Relaxed crystal structures

KVTeO6 (P-31c), relaxed in r2SCAN:
{"group": "P-31c", "cell": {"a": 5.102, "c": 11.894}, "sites": [["K", "2b", 0, 0, 0], ["V", "2c", "1/3", "2/3", 0.25], ["Te", "2d", "2/3", "1/3", 0.25], ["O", "12i", 0.0065, 0.395, 0.1598]]}

K7AgV8Te8O48 (P-3), relaxed in r2SCAN:
{"group": "P-3", "cell": {"a": 10.205, "c": 11.657}, "sites": [["Ag", "1a", 0, 0, 0], ["K", "1b", 0, 0, 0.5], ["K", "3e", 0.5, 0, 0], ["K", "3f", 0.5, 0, 0.5], ["V", "2d", "1/3", "2/3", 0.7479], ["V", "6g", 0.1654, 0.3332, 0.2388], ["Te", "2d", "1/3", "2/3", 0.2529], ["Te", "6g", 0.3323, 0.1674, 0.2449], ["O", "6g", 0.0019, 0.1927, 0.1503], ["O", "6g", 0.5028, 0.1998, 0.1547], ["O", "6g", 0.0048, 0.6977, 0.1519], ["O", "6g", 0.5009, 0.696, 0.1558], ["O", "6g", 0.8013, 0.9954, 0.3357], ["O", "6g", 0.3018, 0.9973, 0.3344], ["O", "6g", 0.8041, 0.4972, 0.3386], ["O", "6g", 0.301, 0.4942, 0.3394]]}

K7AgCrV8Te7O48 (P3), relaxed in r2SCAN:
{"group": "P3", "cell": {"a": 10.17, "c": 11.645}, "sites": [["Ag", "1a", 0, 0, -0.0032], ["K", "1a", 0, 0, 0.4964], ["K", "3d", 0.4937, -0.0096, 0.0007], ["K", "3d", 0.5054, 0.0129, 0.4988], ["V", "1b", "1/3", "2/3", 0.7406], ["V", "1c", "2/3", "1/3", 0.2348], ["V", "3d", 0.1637, 0.3377, 0.2229], ["V", "3d", 0.8354, 0.6667, 0.7626], ["Cr", "1b", "1/3", "2/3", 0.2787], ["Te", "1c", "2/3", "1/3", 0.7516], ["Te", "3d", 0.3306, 0.1673, 0.2522], ["Te", "3d", 0.6678, 0.832, 0.7551], ["O", "3d", -0.0001, 0.192, 0.1469], ["O", "3d", 0.4993, 0.197, 0.1535], ["O", "3d", 0.0026, 0.6914, 0.1532], ["O", "3d", 0.4968, 0.7007, 0.159], ["O", "3d", 0.8004, 0.9922, 0.3358], ["O", "3d", 0.3025, 0.9912, 0.3311], ["O", "3d", 0.7996, 0.4949, 0.3383], ["O", "3d", 0.3123, 0.5097, 0.3386], ["O", "3d", 0.9991, 0.8074, 0.8512], ["O", "3d", 0.496, 0.7987, 0.843], ["O", "3d", 0.9949, 0.3026, 0.8489], ["O", "3d", 0.4987, 0.3058, 0.8473], ["O", "3d", 0.198, 0.0057, 0.6652], ["O", "3d", 0.6979, 0.0026, 0.666], ["O", "3d", 0.1938, 0.5017, 0.6587], ["O", "3d", 0.6996, 0.5054, 0.6635]]}
